Relaxed structures from a DFT study of Ru on Zr's site in ZrO2 (P21/c)

They can include metastable forms, forms that only their symmetry keeps from distorting, and reference structures, such as a clean host or a free molecule. Many lattices were held, and may come from another functional. Learned potentials proposed many of the starting structures, and made any amorphous part.

A supercell with the defect (96 O, 1 Ru and 47 Zr atoms, charge -2), relaxed in r2SCAN:
144
Lattice="-4.2917 -10.4497 -5.2508 4.2917 -10.4497 5.2508 -11.1685 5.2249 5.2802" pbc="T T T"
Zr -3.403 -10.267 -3.745
O -4.969 -9.114 -2.719
O -4.48 -6.579 -2.507
O -4.512 -11.763 -2.448
O -2.621 -14.766 -1.828
O -7.791 -9.556 -1.802
O -2.614 -9.557 -1.822
O -2.622 -4.356 -1.833
Zr -6.072 -10.668 -1.495
Zr -6.035 -5.432 -1.521
Zr -3.829 -13.275 -1.102
Zr -3.816 -8.071 -1.105
Zr -8.969 -8.048 -1.085
O -2.106 -17.386 -0.788
O -7.272 -12.168 -0.777
O -2.113 -12.16 -0.789
O -12.387 -6.95 -0.78
O -2.1 -6.958 -0.799
O -7.246 -6.938 -0.791
O -0.231 -19.673 -0.086
O -5.397 -14.393 -0.116
O -0.244 -14.411 -0.122
O -10.528 -9.181 -0.1
O -5.399 -9.175 -0.101
O -0.23 -9.18 -0.105
O -10.537 -3.962 -0.102
O -0.24 -3.981 -0.125
O -5.382 -3.94 -0.115
O -10.058 -6.496 0.143
O -4.909 -6.486 0.12
O -4.936 -11.72 0.153
O -3.054 -13.954 0.804
O -8.2 -8.723 0.824
O -3.068 -8.732 0.811
O -13.337 -3.55 0.815
O -8.204 -3.5 0.822
O -3.035 -3.491 0.785
Zr -1.325 -18.111 1.093
Zr -6.507 -12.857 1.122
Zr -1.328 -12.835 1.109
Zr -11.647 -7.621 1.125
Zr -6.482 -7.611 1.114
Zr -1.34 -7.62 1.111
Zr -11.657 -2.404 1.119
Zr -6.477 -2.391 1.107
Zr -1.316 -2.324 1.058
Zr -4.232 -15.456 1.535
Zr 0.901 -15.464 1.516
Zr -9.405 -10.229 1.548
Zr -4.259 -10.234 1.544
Zr -9.404 -5.007 1.544
Zr -4.243 -4.98 1.507
Zr 0.898 -4.986 1.514
Zr -4.251 0.23 1.53
Zr 0.948 -10.208 1.574
O -2.518 -16.561 1.832
O -2.55 -11.355 1.843
O -7.69 -11.346 1.844
O -7.677 -6.105 1.829
O -2.537 -6.106 1.82
O -7.683 -0.884 1.832
O -2.544 -0.876 1.846
O -12.805 -6.121 1.872
O -5.811 -14.333 2.52
O -0.656 -14.327 2.499
O -10.97 -9.102 2.534
O -5.829 -9.105 2.524
O -0.744 -9.095 2.513
O -10.97 -3.884 2.535
O -5.821 -3.881 2.513
O -0.663 -3.859 2.501
O -5.828 1.353 2.524
O -0.2 -11.777 2.744
O -5.341 -6.564 2.746
O -0.207 -6.551 2.744
O -5.344 -17.012 2.764
O -10.5 -11.776 2.775
O -5.361 -11.794 2.773
O -10.476 -6.563 2.777
O -10.499 -1.346 2.77
O -5.356 -1.339 2.757
O -8.632 -14.777 3.432
O -3.474 -14.778 3.443
O -8.639 -9.565 3.442
O -3.499 -9.567 3.446
O -3.484 -4.317 3.419
O -8.64 0.911 3.434
O 1.565 -9.517 3.467
O -8.635 -4.338 3.451
Zr -6.928 -15.896 3.742
Zr -1.758 -10.658 3.737
Zr -6.92 -5.456 3.745
Zr -1.771 -5.428 3.726
Zr -6.936 -0.199 3.74
Zr -12.078 -10.677 3.761
Zr -6.94 -10.691 3.761
Zr -12.065 -5.448 3.767
Zr -12.07 -0.229 3.759
Zr 0.561 -13.229 4.144
Zr -9.89 -13.346 4.187
Zr -4.677 -13.28 4.167
Zr -9.83 -8.057 4.179
Zr -4.686 -8.056 4.158
Zr 0.448 -8.044 4.161
Zr -9.836 -2.835 4.177
Zr -4.692 -2.836 4.167
Zr -9.881 2.446 4.181
O 2.246 -12.15 4.411
O -8.088 -6.986 4.436
O -2.964 -6.941 4.448
O -8.136 -12.183 4.477
O -2.967 -12.164 4.465
O -8.124 -1.706 4.46
O -6.262 -3.962 5.139
O -6.248 -9.197 5.152
O -1.131 -9.17 5.155
O -10.931 -11.736 5.398
O -5.783 -11.732 5.397
O -0.625 -11.706 5.376
O -10.939 -6.501 5.4
O -5.774 -6.502 5.372
O -0.644 -6.47 5.388
O -10.929 -1.281 5.401
O -5.781 -1.266 5.387
O -10.755 3.785 5.589
O -9.056 -8.769 6.059
O -3.923 -8.717 6.065
O 1.202 -8.692 6.093
O -9.058 -3.491 6.071
O -3.924 -3.516 6.06
O -9.012 1.66 6.059
Zr -7.329 -7.64 6.393
Zr -2.206 -7.605 6.369
Zr -7.351 -2.366 6.376
Zr -5.11 -10.227 6.803
Zr -5.16 -5.022 6.817
O -8.589 -6.195 6.965
O -8.554 -11.366 7.106
O -3.386 -6.1 7.083
O -8.561 -0.899 7.118
O -6.694 -3.814 7.748
O -6.699 -9.125 7.787
O -6.13 -6.577 7.992
Ru -7.872 -5.344 8.688
